Relaxed structures from a DFT study of these cases:
- an O vacancy with added N near the interface of orthorhombic Hf0.5Zr0.5O2(100) on amorphous SiO2
- an O vacancy near the interface of orthorhombic Hf0.5Zr0.5O2(100) on amorphous SiO2

They can include metastable forms and reference structures, such as a clean host or a free molecule. Learned potentials proposed many of the starting structures, and made any amorphous part.

A periodic cell (Hf25NO173Si37Zr25, net moment 1 μB), relaxed in r2SCAN:
261
Lattice="11.3069 0 0 0.0483 11.343 0 0 0 25.8547" pbc="T T T"
O 9.683 7.989 0.003
O 11.182 10.269 0.032
O 6.727 1.064 0.159
O 2.872 6.002 0.165
O 4.943 7.644 0.225
O 7.261 8.837 0.249
O 9.303 1.882 0.287
O 0.34 6.777 0.314
O 4.871 4.111 0.403
O 2.441 10.914 0.371
Zr 9.109 4.121 0.946
Hf 1.088 4.969 0.943
Zr 2.417 1.841 0.954
Hf 3.553 9.293 1.053
Zr 11.292 8.605 1.189
Zr 4.643 5.835 1.3
Zr 6.831 10.689 1.273
Hf 10.463 0.611 1.438
Hf 5.908 2.775 1.361
Hf 8.229 7.397 1.398
O 8.796 10.739 1.737
O 4.249 1.591 1.774
O 10.914 3.683 1.823
O 6.596 6.192 1.853
O 1.86 8.442 1.876
O 7.687 3.32 2.43
O 2.026 3.415 2.438
O 5.314 10.086 2.402
O 0.936 1.091 2.462
O 8.897 5.609 2.579
O 9.909 7.928 2.558
O 6.481 1.024 2.745
O 3.208 5.588 2.671
O 4.16 7.917 2.653
O 11.037 10.236 2.686
O 0.7 6.123 2.933
O 5.286 4.029 3.004
O 7.48 8.679 2.959
O 3.007 10.725 3.032
O 9.785 1.618 3.111
Zr 4.593 0.512 3.621
Zr 0.26 2.857 3.621
Zr 2.423 7.333 3.622
Zr 7.061 5.118 3.652
Zr 9.268 9.701 3.723
Hf 7.946 1.817 4.023
Hf 3.427 4.083 4.027
Hf 10.307 6.303 4.016
Hf 5.646 8.596 3.961
Hf 1.254 10.889 3.987
O 3.49 1.99 4.456
O 10.327 4.241 4.512
O 5.818 6.535 4.464
O 1.237 8.796 4.497
O 8.085 11.103 4.521
O 0.506 1.29 5.039
O 5.062 10.344 5.035
O 7.293 3.561 5.065
O 2.75 5.82 5.132
O 9.569 8.096 5.054
O 1.677 3.562 5.237
O 8.467 5.834 5.217
O 6.18 1.302 5.339
O 3.936 8.091 5.256
O 10.711 10.391 5.274
O 4.681 4.255 5.722
O 0.182 6.523 5.723
O 6.957 8.815 5.671
O 2.47 11.086 5.722
O 9.165 2.018 5.762
Zr 2.308 1.81 6.298
Zr 9.104 4.088 6.306
Zr 4.572 6.356 6.286
Zr 0.072 8.638 6.274
Zr 6.852 10.898 6.294
Hf 10.371 0.644 6.62
Hf 8.118 7.43 6.591
Hf 3.653 9.689 6.618
Hf 5.858 2.884 6.675
Hf 1.366 5.14 6.668
O 6.425 6.234 7.111
O 1.927 8.56 7.133
O 4.139 1.734 7.191
O 10.953 3.977 7.163
O 8.683 10.841 7.166
O 0.832 1.136 7.616
O 9.888 7.961 7.639
O 7.623 3.438 7.731
O 3.147 5.669 7.712
O 5.405 10.247 7.672
O 8.768 5.695 7.839
O 11.043 10.222 7.834
O 4.287 7.989 7.854
O 6.532 1.167 7.99
O 2 3.404 7.951
O 7.513 8.573 8.323
O 9.771 1.75 8.432
O 5.232 3.951 8.437
O 0.752 6.268 8.359
O 3.063 10.817 8.386
Zr 6.923 5.232 8.933
Zr 2.514 7.446 8.877
Zr 9.215 9.759 8.885
Zr 4.749 0.656 8.981
Zr 0.183 2.905 8.97
Hf 10.194 6.426 9.172
Hf 1.219 10.847 9.161
Hf 5.704 8.72 9.293
Hf 7.937 1.948 9.362
Hf 3.418 4.06 9.384
O 5.68 6.628 9.697
O 1.2 8.769 9.666
O 10.27 4.349 9.793
O 3.522 1.986 10.005
O 8.271 11.288 9.973
O 0.633 1.238 10.133
O 9.593 8.177 10.226
O 2.734 5.857 10.286
O 5.143 10.478 10.284
O 7.306 3.716 10.43
O 8.394 5.994 10.399
O 10.709 10.402 10.366
O 3.898 8.245 10.516
O 6.186 1.474 10.641
O 1.602 3.599 10.656
O 7.015 8.964 10.946
O 11.203 6.521 11.033
O 4.665 4.32 11.075
O 2.25 10.855 11.12
O 9.174 2.218 11.163
Zr 0.096 8.662 11.435
Zr 2.18 1.585 11.54
Zr 9.065 4.304 11.502
Zr 4.423 6.445 11.499
Hf 10.016 0.432 11.687
Zr 6.763 10.981 11.691
Hf 8.226 7.568 11.833
Hf 1.266 5.394 11.896
Hf 5.911 3.065 12.129
N 1.95 7.988 12.132
O 6.38 6.394 12.167
Hf 3.401 9.537 12.249
O 10.895 4.047 12.53
O 0.262 1.506 12.637
O 8.496 11.107 12.606
O 3.119 5.687 12.946
O 9.878 8.193 12.882
O 11.017 10.311 12.949
O 3.484 0.961 12.97
O 8.781 5.827 13.003
O 6.11 1.269 13.145
O 5.193 10.384 13.109
O 7.459 3.822 13.25
O 4.638 7.775 13.209
O 1.909 3.265 13.299
Si 0.286 2.91 13.424
O 7.311 8.304 13.541
O 4.549 3.376 13.619
Si 6.124 7.258 13.587
Si 4.817 0.505 13.79
O 0.864 5.891 13.829
Si 10.349 9.271 14.021
O 2.627 9.785 14.067
Si 7.823 5.167 14.16
Si 3.172 3.483 14.417
Si 2.355 6.082 14.393
O 6.503 6.041 14.635
O 0.313 8.638 14.789
O 11.036 2.716 14.882
O 9.234 9.611 15.14
O 2.596 7.425 15.238
Si 1.876 8.881 15.161
O 2.891 4.83 15.272
O 4.775 0.644 15.42
O 2.86 2.301 15.491
O 8.714 4.984 15.492
O 0.367 0.295 15.961
Si 11.068 1.77 16.192
Si 4.108 1.798 16.382
O 5.055 3.126 16.549
O 9.531 7.352 16.459
O 9.517 1.565 16.6
Si 9.237 8.944 16.635
O 1.805 9.557 16.648
Si 9.422 5.764 16.735
O 10.818 5.007 17.065
Si 0.576 10.498 17.128
O 0.552 2.619 17.32
O 7.5 3.064 17.318
O 7.814 9.152 17.435
O 10.487 9.677 17.388
Si 6.039 3.563 17.757
O 3.686 1.362 17.892
Si 8.701 2.157 17.859
Si 11.092 3.798 18.126
O 8.635 5.558 18.115
O 6.094 5.141 18.155
O 0.905 11.314 18.489
O 8.076 0.927 18.686
O 9.738 3.083 18.706
Si 7.097 8.909 18.902
Si 7.337 5.797 19.008
O 5.572 2.725 19.058
O 5.483 9.059 19.19
O 0.674 4.31 19.346
O 7.32 7.37 19.295
Si 4.264 1.824 19.356
O 1.291 6.887 19.688
O 7.82 9.941 19.917
Si 8.467 0.051 19.982
Si 0.342 10.938 19.961
O 0.569 9.36 20.065
O 10.095 11.25 20.065
O 4.724 0.512 20.152
O 3.303 2.64 20.395
O 7.476 5.05 20.428
Si 1.17 5.422 20.374
O 3.099 8.717 20.41
Si 1.563 8.223 20.571
Si 4.706 8.78 20.612
O 2.638 5.082 20.926
O 1.016 0.423 21.127
O 5.087 4.349 21.202
O 8.007 0.863 21.276
O 5.207 7.423 21.348
Si 3.577 3.89 21.43
Si 4.702 0.142 21.733
Si 6.589 4.599 21.698
O 0.187 5.516 21.663
O 5.08 9.915 21.713
O 1.086 7.931 22.097
O 7.228 3.237 22.262
O 3.275 0.399 22.386
Si 7.253 1.643 22.436
Si 1.702 0.642 22.559
O 5.763 1.034 22.561
O 6.506 5.748 22.841
Si 0.46 6.614 22.831
Si 5.472 7 22.895
O 3.387 3.659 23.029
O 1.403 2.125 23.14
O 4.093 6.66 23.652
O 10.406 6.774 23.68
O 6.178 8.2 23.748
O 1.223 10.918 23.672
O 8.104 1.388 23.794
O 1.618 6.193 23.861
Si 2.511 2.843 24.128
Si 2.83 6.932 24.664
O 3.307 1.725 24.964
O 2.662 8.465 25.153
Si 5.88 8.669 25.249
Si 7.926 1.901 25.289
Si 10.19 6.444 25.269
Si 1.134 11.099 25.26
O 1.869 3.583 25.479
O 10.683 4.795 25.518
O 7.433 3.405 25.64
O 5.206 10.097 25.625
O 0.589 1.226 25.784
O 8.639 5.9 25.812

A periodic cell (Hf25NO173Si37Zr25, charge +1), relaxed in r2SCAN:
261
Lattice="11.3069 0 0 0.0483 11.343 0 0 0 25.8547" pbc="T T T"
O 9.683 7.994 0.002
O 11.193 10.274 0.033
O 6.734 1.062 0.164
O 2.869 6.005 0.172
O 4.942 7.649 0.219
O 7.261 8.836 0.247
O 9.308 1.881 0.294
O 0.334 6.776 0.322
O 4.869 4.104 0.405
O 2.45 10.919 0.371
Zr 2.429 1.843 0.942
Zr 9.115 4.12 0.936
Hf 1.087 4.966 0.929
Hf 3.552 9.289 1.04
Zr 11.295 8.607 1.183
Zr 4.649 5.836 1.284
Zr 6.838 10.687 1.27
Hf 10.474 0.608 1.433
Hf 5.917 2.773 1.358
Hf 8.233 7.399 1.392
O 8.807 10.731 1.742
O 4.257 1.589 1.779
O 10.919 3.685 1.825
O 6.602 6.188 1.848
O 1.858 8.455 1.896
O 7.699 3.32 2.431
O 2.036 3.416 2.438
O 5.326 10.094 2.414
O 0.945 1.089 2.465
O 8.907 5.609 2.575
O 4.17 7.925 2.647
O 9.914 7.928 2.558
O 6.495 1.023 2.748
O 3.233 5.593 2.675
O 11.048 10.231 2.7
O 0.714 6.127 2.94
O 5.3 4.019 3.007
O 7.486 8.677 2.965
O 3.017 10.728 3.047
O 9.797 1.613 3.114
Zr 4.605 0.512 3.617
Zr 0.272 2.853 3.61
Zr 7.072 5.112 3.635
Zr 2.435 7.333 3.612
Zr 9.273 9.698 3.718
Hf 7.961 1.813 4.015
Hf 3.436 4.079 4.014
Hf 10.317 6.302 4.004
Hf 5.648 8.605 3.954
Hf 1.266 10.887 3.991
O 3.5 1.985 4.468
O 10.342 4.243 4.513
O 5.822 6.54 4.452
O 1.271 8.797 4.547
O 8.098 11.099 4.533
O 0.519 1.286 5.049
O 7.31 3.555 5.061
O 2.76 5.813 5.128
O 9.586 8.096 5.061
O 5.071 10.346 5.054
O 1.685 3.559 5.233
O 8.476 5.834 5.203
O 6.193 1.295 5.344
O 3.923 8.096 5.253
O 10.721 10.384 5.298
O 4.699 4.248 5.711
O 0.195 6.529 5.728
O 6.965 8.814 5.675
O 2.478 11.082 5.735
O 9.186 2.014 5.76
Zr 4.61 6.349 6.241
Zr 2.323 1.807 6.289
Zr 9.113 4.088 6.285
Zr 0.081 8.635 6.28
Zr 6.866 10.893 6.29
Hf 10.381 0.644 6.619
Hf 1.37 5.134 6.647
Hf 8.139 7.427 6.577
Hf 3.666 9.694 6.625
Hf 5.873 2.878 6.662
O 6.455 6.22 7.084
O 4.151 1.737 7.202
O 10.96 3.983 7.159
O 8.704 10.841 7.176
O 1.906 8.613 7.282
O 0.848 1.121 7.63
O 7.64 3.426 7.722
O 3.169 5.655 7.686
O 9.905 7.957 7.65
O 5.416 10.247 7.699
O 8.793 5.689 7.826
O 4.335 7.967 7.804
O 1.999 3.402 7.934
O 11.074 10.192 7.885
O 6.543 1.155 8.002
O 7.545 8.573 8.309
O 9.777 1.754 8.427
O 5.251 3.951 8.419
O 0.768 6.293 8.366
O 3.077 10.831 8.382
Zr 2.604 7.375 8.829
Zr 0.172 2.916 8.949
Zr 6.954 5.221 8.902
Zr 9.221 9.76 8.879
Zr 4.753 0.659 8.989
Hf 10.201 6.418 9.172
Hf 1.239 10.905 9.172
Hf 3.441 4.038 9.338
Hf 5.733 8.728 9.272
Hf 7.943 1.956 9.36
O 5.725 6.615 9.656
O 10.279 4.359 9.796
O 3.537 2.011 9.984
O 8.336 11.303 9.999
O 0.598 1.25 10.133
O 1.464 8.669 10.056
O 2.731 5.82 10.246
O 9.567 8.174 10.235
O 5.082 10.474 10.346
O 7.297 3.718 10.427
O 8.383 5.995 10.389
O 4.025 8.21 10.438
O 10.763 10.365 10.386
O 6.198 1.462 10.644
O 1.585 3.576 10.625
O 7.027 9.005 10.921
O 4.661 4.318 11.049
O 2.346 10.989 11.023
O 11.139 6.508 11.074
O 9.17 2.246 11.157
Zr 4.447 6.415 11.431
Zr 2.179 1.636 11.531
Zr 9.042 4.325 11.51
N 1.849 8.344 11.54
Zr 11.188 8.669 11.552
Hf 9.998 0.458 11.654
Zr 6.762 11.008 11.724
Hf 1.208 5.323 11.824
Hf 8.154 7.562 11.833
Hf 5.905 3.081 12.127
Hf 3.499 9.632 12.051
O 6.365 6.392 12.161
O 10.864 4.03 12.526
O 0.264 1.504 12.629
O 8.473 11.196 12.627
O 2.993 5.852 12.823
O 3.478 1.022 12.969
O 8.749 5.845 13.008
O 9.728 8.235 12.972
O 10.896 10.354 12.974
O 4.586 7.792 13.112
O 5.189 10.433 13.125
O 6.091 1.317 13.165
O 7.433 3.848 13.25
O 1.874 3.316 13.277
Si 0.261 2.9 13.428
O 7.219 8.344 13.516
O 4.513 3.462 13.582
Si 6.053 7.279 13.572
O 0.784 5.987 13.722
Si 4.797 0.552 13.804
O 2.572 9.739 13.827
Si 10.252 9.335 14.078
Si 7.781 5.197 14.167
Si 2.267 6.152 14.309
Si 3.143 3.533 14.396
O 6.445 6.068 14.619
O 0.276 8.685 14.721
O 11.007 2.724 14.882
Si 1.857 8.948 15.026
O 2.552 7.484 15.144
O 2.836 4.912 15.175
O 9.178 9.668 15.221
O 4.738 0.702 15.426
O 2.836 2.372 15.483
O 8.659 5.023 15.503
O 0.316 0.321 15.962
Si 11.012 1.788 16.204
Si 4.078 1.865 16.388
O 9.532 7.372 16.45
O 5.016 3.2 16.547
O 1.851 9.647 16.499
O 9.46 1.593 16.603
Si 9.394 5.788 16.743
Si 9.251 8.955 16.697
O 10.78 5.007 17.054
Si 0.616 10.511 17.099
O 0.504 2.622 17.333
O 7.461 3.116 17.311
O 10.559 9.646 17.386
O 7.85 9.162 17.515
Si 6.007 3.626 17.762
O 3.655 1.415 17.887
Si 8.645 2.192 17.863
Si 11.05 3.811 18.134
O 8.617 5.612 18.129
O 6.077 5.2 18.171
O 0.997 11.266 18.479
O 8.001 0.971 18.691
O 9.69 3.11 18.71
Si 7.325 5.831 19.04
Si 7.104 8.932 18.97
O 5.538 2.776 19.052
O 5.483 9.075 19.206
O 0.644 4.326 19.342
Si 4.243 1.859 19.353
O 7.327 7.396 19.38
O 1.25 6.904 19.684
Si 0.344 10.948 19.933
O 10.103 11.313 19.918
Si 8.469 0.1 19.969
O 7.81 9.991 19.97
O 4.72 0.542 20.133
O 0.512 9.368 20.109
O 3.278 2.661 20.397
O 7.466 5.041 20.435
Si 1.15 5.436 20.369
O 3.066 8.735 20.376
Si 1.534 8.235 20.572
Si 4.67 8.792 20.606
O 2.625 5.107 20.908
O 0.985 0.434 21.122
O 5.072 4.36 21.214
O 8.09 0.92 21.285
O 5.161 7.435 21.349
Si 3.557 3.914 21.426
Si 4.694 0.162 21.712
Si 6.575 4.606 21.709
O 0.179 5.516 21.668
O 5.03 9.928 21.708
O 1.102 7.925 22.108
O 7.211 3.251 22.29
O 3.271 0.457 22.362
Si 7.272 1.654 22.433
Si 1.692 0.657 22.545
O 5.793 1.016 22.532
O 6.493 5.769 22.839
Si 0.457 6.613 22.832
Si 5.453 7.014 22.889
O 3.357 3.682 23.024
O 1.381 2.131 23.144
O 4.082 6.669 23.661
O 10.403 6.782 23.681
O 6.163 8.218 23.738
O 1.242 10.922 23.665
O 8.109 1.388 23.799
O 1.604 6.186 23.875
Si 2.496 2.85 24.118
Si 2.818 6.931 24.667
O 3.303 1.734 24.954
O 2.644 8.463 25.168
Si 5.88 8.675 25.242
Si 7.932 1.899 25.291
Si 10.188 6.448 25.265
Si 1.145 11.103 25.252
O 1.865 3.583 25.479
O 10.683 4.795 25.513
O 7.437 3.402 25.645
O 5.207 10.101 25.634
O 0.596 1.226 25.785
O 8.64 5.903 25.811

A periodic cell (Hf25NO173Si37Zr25, charge +1), relaxed in r2SCAN:
261
Lattice="11.3069 0 0 0.0483 11.343 0 0 0 25.8547" pbc="T T T"
O 9.673 7.995 0
O 11.172 10.282 0.03
O 6.721 1.072 0.165
O 2.864 6.009 0.163
O 4.93 7.657 0.235
O 9.295 1.89 0.296
O 0.326 6.778 0.318
O 7.25 8.841 0.259
O 4.86 4.107 0.411
O 2.433 10.917 0.377
Zr 2.418 1.844 0.95
Zr 9.104 4.124 0.943
Hf 1.081 4.97 0.925
Hf 3.542 9.291 1.046
Zr 11.284 8.613 1.177
Zr 4.635 5.838 1.287
Zr 6.819 10.695 1.272
Hf 10.46 0.617 1.434
Hf 5.906 2.776 1.364
Hf 8.222 7.403 1.398
O 8.789 10.741 1.745
O 4.245 1.596 1.789
O 10.91 3.693 1.828
O 6.584 6.2 1.861
O 1.852 8.441 1.875
O 7.683 3.327 2.437
O 2.025 3.417 2.449
O 5.316 10.093 2.418
O 0.929 1.099 2.467
O 8.887 5.615 2.588
O 9.906 7.934 2.554
O 3.212 5.593 2.667
O 4.151 7.933 2.68
O 11.037 10.242 2.682
O 6.48 1.031 2.754
O 0.699 6.128 2.937
O 5.285 4.028 3.017
O 7.477 8.675 2.978
O 3.003 10.738 3.045
O 9.781 1.623 3.12
Zr 4.592 0.513 3.625
Zr 0.255 2.863 3.616
Zr 7.05 5.123 3.649
Zr 2.408 7.332 3.613
Zr 9.26 9.712 3.708
Hf 7.942 1.83 4.02
Hf 3.425 4.085 4.017
Hf 10.303 6.305 4.005
Hf 5.643 8.6 3.975
Hf 1.249 10.899 3.984
O 3.498 1.993 4.484
O 10.323 4.249 4.524
O 5.822 6.539 4.49
O 1.237 8.808 4.492
O 8.083 11.114 4.531
O 0.504 1.297 5.047
O 9.567 8.101 5.049
O 7.286 3.573 5.077
O 2.748 5.819 5.119
O 5.058 10.35 5.057
O 1.677 3.558 5.244
O 8.459 5.84 5.234
O 3.955 8.09 5.31
O 10.697 10.402 5.265
O 6.175 1.315 5.354
O 4.681 4.266 5.736
O 0.18 6.534 5.716
O 6.965 8.83 5.694
O 2.462 11.089 5.744
O 9.147 2.033 5.775
Zr 2.318 1.81 6.302
Zr 9.092 4.096 6.311
Zr 4.564 6.345 6.293
Zr 0.066 8.651 6.25
Zr 6.863 10.913 6.288
Hf 10.368 0.659 6.604
Hf 1.354 5.134 6.639
Hf 8.138 7.436 6.574
Hf 3.65 9.693 6.64
Hf 5.858 2.892 6.684
O 1.917 8.558 7.107
O 4.14 1.761 7.247
O 10.939 3.983 7.171
O 6.402 6.309 7.171
O 8.682 10.861 7.188
O 0.821 1.159 7.62
O 9.893 7.975 7.642
O 3.121 5.687 7.689
O 5.425 10.259 7.697
O 7.603 3.476 7.754
O 11.04 10.257 7.811
O 8.749 5.718 7.864
O 6.529 1.182 8.008
O 1.994 3.415 7.963
O 4.225 8.054 7.977
O 0.722 6.251 8.341
O 7.55 8.599 8.333
O 9.762 1.778 8.44
O 5.231 4.021 8.445
O 3.064 10.848 8.396
Zr 2.415 7.424 8.848
Zr 9.266 9.775 8.889
Zr 4.753 0.635 9.006
Zr 0.172 2.921 8.963
Zr 6.891 5.279 8.956
Hf 1.21 10.881 9.136
Hf 10.187 6.445 9.186
Hf 5.802 8.739 9.246
Hf 7.935 1.959 9.364
Hf 3.425 4.052 9.381
O 1.107 8.802 9.562
O 10.293 4.382 9.839
O 5.602 6.742 9.754
O 3.543 1.981 10.045
O 8.3 11.297 9.993
O 0.624 1.256 10.138
O 9.65 8.186 10.245
O 2.735 5.817 10.268
O 7.295 3.726 10.434
O 8.389 6.014 10.413
O 5.073 10.395 10.353
O 10.731 10.401 10.376
O 6.182 1.447 10.638
O 1.606 3.561 10.665
O 3.413 8.269 10.711
O 7.059 8.985 10.939
O 11.328 6.571 11.02
O 4.668 4.354 11.087
O 2.188 10.863 11.126
O 9.159 2.221 11.183
Zr 0.227 8.682 11.41
Zr 2.168 1.572 11.543
Zr 9.046 4.301 11.52
Zr 4.362 6.469 11.56
Hf 10.021 0.426 11.688
Zr 6.812 10.978 11.704
Hf 8.265 7.584 11.847
N 2.344 8.041 11.808
Hf 1.276 5.309 11.86
Hf 5.907 3.083 12.115
O 6.355 6.416 12.169
Hf 3.497 9.77 12.354
O 10.889 4.036 12.546
O 0.252 1.488 12.641
O 8.524 11.089 12.635
O 9.949 8.185 12.842
O 3.534 0.763 12.931
O 11.072 10.298 12.931
O 3.113 5.63 12.966
O 8.781 5.832 13.005
O 6.156 1.306 13.14
O 7.431 3.849 13.249
O 4.659 7.833 13.218
O 5.339 10.387 13.216
O 1.889 3.221 13.302
Si 0.26 2.882 13.439
O 7.353 8.309 13.536
O 4.493 3.294 13.594
Si 6.141 7.288 13.584
O 0.865 5.981 13.743
Si 4.905 0.531 13.829
Si 10.388 9.256 14
O 2.63 9.795 14.109
Si 7.813 5.185 14.169
Si 3.139 3.455 14.429
Si 2.33 6.07 14.39
O 6.502 6.072 14.64
O 0.353 8.606 14.752
O 11.014 2.691 14.893
O 9.275 9.595 15.119
O 2.62 7.407 15.227
Si 1.893 8.862 15.187
O 2.81 4.798 15.272
O 4.826 0.691 15.443
O 2.851 2.264 15.493
O 8.704 4.984 15.494
O 0.368 0.279 15.97
Si 11.053 1.748 16.212
Si 4.11 1.819 16.405
O 9.537 7.347 16.443
O 9.502 1.54 16.614
O 5.02 3.173 16.555
Si 9.243 8.938 16.624
Si 9.422 5.762 16.736
O 1.8 9.527 16.668
O 10.817 4.997 17.047
Si 0.578 10.485 17.143
O 0.539 2.608 17.327
O 7.481 3.067 17.292
O 7.818 9.151 17.417
O 10.49 9.663 17.386
Si 6.032 3.59 17.754
O 3.693 1.37 17.904
Si 8.677 2.162 17.856
Si 11.08 3.796 18.124
O 6.103 5.165 18.149
O 8.644 5.564 18.12
O 0.921 11.3 18.496
O 8.038 0.952 18.697
O 9.717 3.092 18.693
Si 7.099 8.916 18.892
Si 7.345 5.81 19.014
O 5.569 2.752 19.055
O 5.484 9.059 19.182
O 0.659 4.315 19.342
O 7.334 7.383 19.295
Si 4.274 1.839 19.368
O 1.278 6.892 19.687
O 7.82 9.952 19.902
Si 8.458 0.065 19.978
Si 0.334 10.942 19.965
O 10.089 11.275 20.026
O 0.55 9.363 20.086
O 4.748 0.53 20.158
O 3.302 2.646 20.403
O 7.473 5.059 20.431
Si 1.157 5.426 20.372
O 3.093 8.72 20.397
Si 1.558 8.226 20.571
Si 4.701 8.782 20.602
O 2.623 5.085 20.927
O 1 0.431 21.132
O 5.079 4.365 21.201
O 8.014 0.859 21.289
O 5.2 7.427 21.346
Si 3.571 3.901 21.432
Si 4.705 0.144 21.735
Si 6.583 4.606 21.699
O 0.174 5.519 21.661
O 5.072 9.915 21.706
O 1.095 7.927 22.102
O 7.214 3.238 22.259
O 3.273 0.407 22.378
Si 7.251 1.644 22.439
Si 1.701 0.646 22.556
O 5.766 1.025 22.577
O 6.497 5.753 22.846
Si 0.452 6.615 22.827
Si 5.465 7.005 22.891
O 3.388 3.669 23.033
O 1.405 2.128 23.145
O 4.084 6.671 23.653
O 10.398 6.779 23.68
O 1.227 10.922 23.673
O 8.104 1.399 23.799
O 6.169 8.204 23.753
O 1.603 6.189 23.868
Si 2.513 2.847 24.126
Si 2.817 6.936 24.658
O 3.309 1.731 24.97
O 2.648 8.468 25.157
Si 7.92 1.908 25.291
Si 10.18 6.449 25.265
Si 5.872 8.676 25.25
Si 1.13 11.107 25.258
O 1.868 3.584 25.48
O 10.672 4.795 25.514
O 7.425 3.41 25.649
O 5.2 10.104 25.633
O 0.586 1.232 25.788
O 8.632 5.905 25.82
